Relaxed crystal structures

NdZn3P3 (P63/mmc), relaxed in HSE06:
{"group": "P6_3/mmc", "cell": {"a": 4.04, "c": 20.101}, "sites": [["Nd", "2a", 0, 0, 0], ["Zn", "2c", "1/3", "2/3", 0.25], ["Zn", "4f", "1/3", "2/3", 0.6302], ["P", "2d", "1/3", "2/3", 0.75], ["P", "4f", "1/3", "2/3", 0.0873]]}

LuZn3As3 (P63/mmc), relaxed in HSE06:
{"group": "P6_3/mmc", "cell": {"a": 4.105, "c": 20.448}, "sites": [["Lu", "2a", 0, 0, 0], ["Zn", "2c", "1/3", "2/3", 0.25], ["Zn", "4f", "1/3", "2/3", 0.628], ["As", "2d", "1/3", "2/3", 0.75], ["As", "4f", "1/3", "2/3", 0.0814]]}

LuZn3P3 (P63/mmc), relaxed in HSE06:
{"group": "P6_3/mmc", "cell": {"a": 3.967, "c": 19.795}, "sites": [["Lu", "2a", 0, 0, 0], ["Zn", "2c", "1/3", "2/3", 0.25], ["Zn", "4f", "1/3", "2/3", 0.6285], ["P", "2d", "1/3", "2/3", 0.75], ["P", "4f", "1/3", "2/3", 0.0817]]}

PrCd3P3 (P63/mmc), relaxed in HSE06:
{"group": "P6_3/mmc", "cell": {"a": 4.293, "c": 21.184}, "sites": [["Pr", "2a", 0, 0, 0], ["Cd", "2c", "1/3", "2/3", 0.25], ["Cd", "4f", "1/3", "2/3", 0.6274], ["P", "2d", "1/3", "2/3", 0.75], ["P", "4f", "1/3", "2/3", 0.0787]]}

TmAl3C3 (P63/mmc), relaxed in HSE06:
{"group": "P6_3/mmc", "cell": {"a": 3.394, "c": 17.101}, "sites": [["Tm", "2a", 0, 0, 0], ["Al", "2c", "1/3", "2/3", 0.25], ["Al", "4f", "1/3", "2/3", 0.6327], ["C", "2d", "1/3", "2/3", 0.75], ["C", "4f", "1/3", "2/3", 0.0912]]}

LuZn3N3 (P63/mmc), relaxed in HSE06:
{"group": "P6_3/mmc", "cell": {"a": 3.371, "c": 17.184}, "sites": [["Lu", "2a", 0, 0, 0], ["Zn", "2c", "1/3", "2/3", 0.25], ["Zn", "4f", "1/3", "2/3", 0.6317], ["N", "2d", "1/3", "2/3", 0.75], ["N", "4f", "1/3", "2/3", 0.0778]]}

Al4C3 (R-3m), relaxed in HSE06:
{"group": "R-3m", "cell": {"a": 3.332, "c": 24.932}, "sites": [["Al", "6c", 0, 0, 0.2935], ["Al", "6c", 0, 0, 0.1301], ["C", "3a", 0, 0, 0], ["C", "6c", 0, 0, 0.2168]]}

ScAl3C3 (P63/mmc), relaxed in HSE06:
{"group": "P6_3/mmc", "cell": {"a": 3.34, "c": 16.697}, "sites": [["Sc", "2a", 0, 0, 0], ["Al", "2c", "1/3", "2/3", 0.25], ["Al", "4f", "1/3", "2/3", 0.6293], ["C", "2d", "1/3", "2/3", 0.75], ["C", "4f", "1/3", "2/3", 0.0865]]}
